Relaxed structures: F-43m GaAs(111)A on P-3m1 La2O3(0001)

4 cells of GaAs(111)A on 4 of La2O3(0001), with [1-10] along [11-20]; the film is strained by −1.8% and −1.8% in the plane and +0.9% along its normal. The learned potential PET-MAD placed the film on the substrate, for up to three pairs of terminations. DFT then relaxed up to 6 Å on each side of the interface, with the rest of the substrate held and the rest of the film rigid, and the same atoms of each slab alone.

The interface (28 As, 28 Ga, 24 La and 36 O atoms), relaxed in r2SCAN+rVV10:
116
Lattice="7.8482 0 0 -3.9241 6.7967 0 0 0 53.76" pbc="T T F"
O -0.001 2.262 6.884
O 3.923 2.262 6.884
O -1.963 5.66 6.884
O 1.961 5.66 6.884
La 1.959 1.127 7.513
La 5.883 1.127 7.513
La -0.003 4.525 7.513
La 3.921 4.525 7.513
O 0.003 0.007 9.047
O 3.927 0.007 9.047
O -1.959 3.405 9.047
O 1.965 3.405 9.047
La -0.003 2.263 10.542
La 3.921 2.263 10.542
La -1.965 5.662 10.542
La 1.959 5.662 10.542
O 1.964 1.134 11.215
O 5.888 1.134 11.215
O 0.002 4.532 11.215
O 3.926 4.532 11.215
O 0 2.266 12.981
O 3.924 2.266 12.981
O -1.962 5.664 12.981
O 1.962 5.664 12.981
La 1.962 1.133 13.639
La 5.886 1.133 13.639
La 0 4.531 13.639
La 3.924 4.531 13.639
O 0 0 15.13
O 3.924 0 15.13
O -1.962 3.398 15.13
O 1.962 3.398 15.13
La 0 2.266 16.62
La 3.924 2.266 16.62
La -1.962 5.664 16.62
La 1.962 5.664 16.62
O 1.962 1.133 17.278
O 5.886 1.133 17.278
O 0 4.531 17.278
O 3.924 4.531 17.278
O 3.924 2.266 18.963
O 0 2.295 19.123
O -1.937 5.65 19.123
O 1.937 5.649 19.124
La 2.001 1.156 19.718
La 5.846 1.156 19.719
La 3.924 4.485 19.719
La -0.001 4.531 19.786
O 3.925 0.257 21.211
O 2.185 3.268 21.21
O 5.664 3.272 21.209
O 0 0.003 21.339
O 0.001 4.531 22.54
La 0.001 2.248 22.712
La 3.923 2.266 22.719
La -1.976 5.672 22.714
La 1.977 5.674 22.712
O 1.937 1.117 23.435
O 5.912 1.119 23.434
O 3.924 4.561 23.434
Ga 1.844 1.063 25.44
Ga 6.004 1.066 25.439
Ga 3.925 4.669 25.439
As 0 2.564 25.858
As -1.701 5.513 25.858
As 1.704 5.517 25.858
As 3.923 2.267 25.982
Ga 0 2.273 28.296
Ga -1.955 5.659 28.296
Ga 1.955 5.66 28.296
Ga 3.923 2.266 28.42
As 0 0 29.143
As -1.949 3.405 29.186
As 1.948 3.407 29.185
As 0 6.781 29.186
Ga 3.923 0 31.617
Ga 7.847 0 31.617
Ga 1.961 3.399 31.617
Ga 5.885 3.399 31.617
As 1.96 1.133 32.463
As 5.885 1.133 32.463
As -0.002 4.532 32.463
As 3.922 4.532 32.463
Ga 1.961 1.133 34.909
Ga 5.885 1.133 34.909
Ga -0.001 4.531 34.909
Ga 3.923 4.531 34.909
As -0.002 2.266 35.755
As 3.922 2.266 35.755
As -1.964 5.664 35.755
As 1.96 5.664 35.755
Ga -0.001 2.266 38.201
Ga 3.923 2.266 38.201
Ga -1.963 5.664 38.201
Ga 1.961 5.664 38.201
As 3.922 0 39.048
As 7.847 0 39.048
As 1.96 3.399 39.048
As 5.885 3.399 39.048
Ga 3.923 0 41.494
Ga 7.847 0 41.494
Ga 1.961 3.399 41.494
Ga 5.885 3.399 41.494
As 1.956 1.136 42.274
As 5.889 1.136 42.275
As -0.001 4.525 42.277
As 3.922 4.531 42.505
Ga 1.826 1.215 44.693
Ga 6.013 1.209 44.695
Ga -0.002 4.382 44.697
Ga 3.918 4.543 45.148
As 3.921 2.15 45.602
As -1.858 5.731 45.604
As 1.847 5.728 45.614
As -0.006 2.269 45.837
Ga 3.915 0.01 46.874

The strained slab of F-43m GaAs(111)A alone (28 As and 28 Ga atoms), relaxed in r2SCAN+rVV10:
56
Lattice="7.8482 0 0 -3.9241 6.7967 0 0 0 34.56" pbc="T T F"
Ga 1.803 1.037 6.733
Ga 6.037 1.039 6.732
Ga 3.921 4.706 6.733
As -0.004 2.579 6.784
As -1.688 5.498 6.783
As 1.682 5.502 6.784
As 3.919 2.261 6.868
Ga -0.001 2.271 9.265
Ga -1.956 5.657 9.265
Ga 1.953 5.657 9.265
Ga 3.923 2.263 9.361
As 3.923 6.794 10.145
As -1.953 3.402 10.167
As 1.95 3.402 10.167
As -0.002 6.782 10.167
Ga 3.922 -0.001 12.6
Ga 7.847 -0.001 12.6
Ga 1.96 3.398 12.6
Ga 5.885 3.398 12.6
As 1.96 1.132 13.446
As 5.884 1.132 13.446
As -0.002 4.531 13.446
As 3.922 4.531 13.446
Ga 1.96 1.132 15.893
Ga 5.884 1.132 15.893
Ga -0.002 4.53 15.893
Ga 3.922 4.53 15.893
As -0.002 2.265 16.739
As 3.922 2.265 16.739
As -1.964 5.663 16.739
As 1.96 5.663 16.739
Ga -0.002 2.265 19.185
Ga 3.922 2.265 19.185
Ga -1.964 5.663 19.185
Ga 1.96 5.663 19.185
As 3.922 -0.001 20.031
As 7.846 -0.001 20.031
As 1.96 3.398 20.031
As 5.884 3.398 20.031
Ga 3.922 -0.001 22.477
Ga 7.847 -0.001 22.477
Ga 1.96 3.398 22.477
Ga 5.885 3.398 22.477
As 1.956 1.135 23.257
As 5.889 1.135 23.259
As -0.001 4.524 23.26
As 3.921 4.531 23.488
Ga 1.825 1.214 25.677
Ga 6.013 1.208 25.678
Ga -0.003 4.381 25.681
Ga 3.918 4.542 26.131
As 3.92 2.15 26.585
As -1.858 5.73 26.588
As 1.847 5.727 26.598
As -0.007 2.269 26.821
Ga 3.914 0.009 27.858

The interface (28 As, 28 Ga, 24 La and 36 O atoms), relaxed in r2SCAN+rVV10:
116
Lattice="7.8482 0 0 -3.9241 6.7967 0 0 0 53.76" pbc="T T F"
O -0.001 2.262 6.503
O 3.923 2.262 6.503
O -1.963 5.66 6.503
O 1.961 5.66 6.503
La 1.959 1.127 7.131
La 5.883 1.127 7.131
La -0.003 4.525 7.131
La 3.921 4.525 7.131
O 0.003 0.007 8.666
O 3.927 0.007 8.666
O -1.959 3.405 8.666
O 1.965 3.405 8.666
La -0.003 2.263 10.161
La 3.921 2.263 10.161
La -1.965 5.662 10.161
La 1.959 5.662 10.161
O 1.964 1.134 10.834
O 5.888 1.134 10.834
O 0.002 4.532 10.834
O 3.926 4.532 10.834
O 0 2.266 12.6
O 3.924 2.266 12.6
O -1.962 5.664 12.6
O 1.962 5.664 12.6
La 1.962 1.133 13.258
La 5.886 1.133 13.258
La 0 4.531 13.258
La 3.924 4.531 13.258
O 0 0 14.749
O 3.924 0 14.749
O -1.962 3.398 14.749
O 1.962 3.398 14.749
La 0 2.266 16.239
La 3.924 2.266 16.239
La -1.962 5.664 16.239
La 1.962 5.664 16.239
O 1.962 1.133 16.897
O 5.886 1.133 16.897
O 0 4.531 16.897
O 3.924 4.531 16.897
O -0.027 2.274 18.604
O 3.952 2.299 18.727
O -1.984 5.626 18.712
O 1.99 5.664 18.734
La 1.93 1.143 19.322
La 5.92 1.148 19.349
La 0.015 4.502 19.342
La 3.923 4.532 19.387
O 1.818 3.19 20.806
O -1.794 3.38 20.814
O 3.801 0.055 20.877
O 0.081 0.209 20.854
La 3.894 2.23 22.229
La -1.905 5.616 22.232
La -0.037 2.32 22.329
O 3.926 4.491 22.47
La 1.996 5.756 22.557
O 5.802 1.23 22.89
O -0.001 4.572 22.944
O 2.098 1.173 23.348
As 0.925 0.412 24.6
Ga 2.068 5.514 25.828
Ga 0.26 1.892 26.539
Ga -1.987 5.856 26.512
Ga 4.071 2.156 26.939
As -1.724 3.375 26.998
As 2.046 3.359 27.234
As 0.191 6.601 27.227
As 3.752 6.513 27.476
Ga -1.837 3.286 29.608
Ga 2.067 3.28 29.695
Ga 0.113 6.665 29.692
Ga -3.823 6.666 29.821
As 2.071 1.008 30.553
As 5.995 1.008 30.553
As 0.109 4.407 30.553
As 4.033 4.407 30.553
Ga 2.071 1.008 33
Ga 5.996 1.008 33
Ga 0.109 4.407 33
Ga 4.034 4.407 33
As 0.109 2.141 33.846
As 4.033 2.141 33.846
As -1.853 5.539 33.846
As 2.071 5.539 33.846
Ga 0.109 2.141 36.292
Ga 4.034 2.141 36.292
Ga -1.853 5.539 36.292
Ga 2.071 5.539 36.292
As -1.853 3.274 37.138
As 2.071 3.274 37.138
As -3.815 6.672 37.138
As 0.109 6.672 37.138
Ga -1.853 3.274 39.584
Ga 2.071 3.274 39.584
Ga -3.815 6.672 39.584
Ga 0.109 6.672 39.584
As 2.071 1.008 40.431
As 5.995 1.008 40.431
As 0.109 4.407 40.431
As 4.033 4.407 40.431
Ga 2.069 1.013 42.88
Ga 5.993 0.996 42.882
Ga 0.12 4.418 42.881
Ga 4.015 4.419 42.881
As 0.089 2.154 43.738
As 4.047 2.154 43.736
As -1.857 5.524 43.734
As 2.067 5.543 43.714
Ga 0.492 1.92 46.153
Ga 3.64 1.92 46.152
Ga 2.065 5.543 46.159
Ga -1.861 5.992 46.151
As 2.065 3.342 47.269
As 0.162 6.641 47.273
As 3.967 6.644 47.274

The strained slab of F-43m GaAs(111)A alone (28 As and 28 Ga atoms), relaxed in r2SCAN+rVV10:
56
Lattice="7.8482 0 0 -3.9241 6.7967 0 0 0 35.84" pbc="T T F"
As -3.814 6.672 6.517
Ga 0.112 1.768 8.279
Ga -2.176 5.727 8.28
Ga 2.395 5.727 8.279
Ga 4.035 2.143 8.872
As -1.758 3.329 9.046
As 1.979 3.329 9.045
As 0.109 6.567 9.046
As -3.815 6.673 9.775
Ga -1.826 3.291 11.616
Ga 2.05 3.29 11.615
Ga 0.112 6.648 11.615
Ga -3.812 6.676 12.053
As 2.074 1.012 12.569
As 5.998 1.012 12.569
As 0.112 4.41 12.569
As 4.036 4.41 12.569
Ga 2.074 1.012 15.015
Ga 5.998 1.012 15.015
Ga 0.112 4.41 15.015
Ga 4.036 4.41 15.015
As 0.112 2.144 15.861
As 4.036 2.144 15.861
As -1.85 5.543 15.861
As 2.074 5.543 15.861
Ga 0.112 2.144 18.307
Ga 4.036 2.144 18.307
Ga -1.85 5.543 18.307
Ga 2.074 5.543 18.307
As -1.85 3.277 19.153
As 2.074 3.277 19.153
As -3.812 6.676 19.153
As 0.112 6.676 19.153
Ga -1.85 3.277 21.6
Ga 2.074 3.277 21.6
Ga -3.812 6.676 21.6
Ga 0.112 6.676 21.6
As 2.074 1.012 22.446
As 5.998 1.012 22.446
As 0.112 4.41 22.446
As 4.036 4.41 22.446
Ga 2.072 1.016 24.895
Ga 5.996 0.999 24.898
Ga 0.123 4.421 24.897
Ga 4.018 4.423 24.897
As -1.854 5.527 25.75
As 2.07 5.546 25.729
As 0.092 2.158 25.753
As 4.05 2.158 25.751
Ga 0.495 1.923 28.168
Ga 3.643 1.923 28.167
Ga 2.068 5.547 28.174
Ga -1.858 5.995 28.166
As 2.067 3.346 29.284
As 0.165 6.644 29.288
As 3.97 6.647 29.29
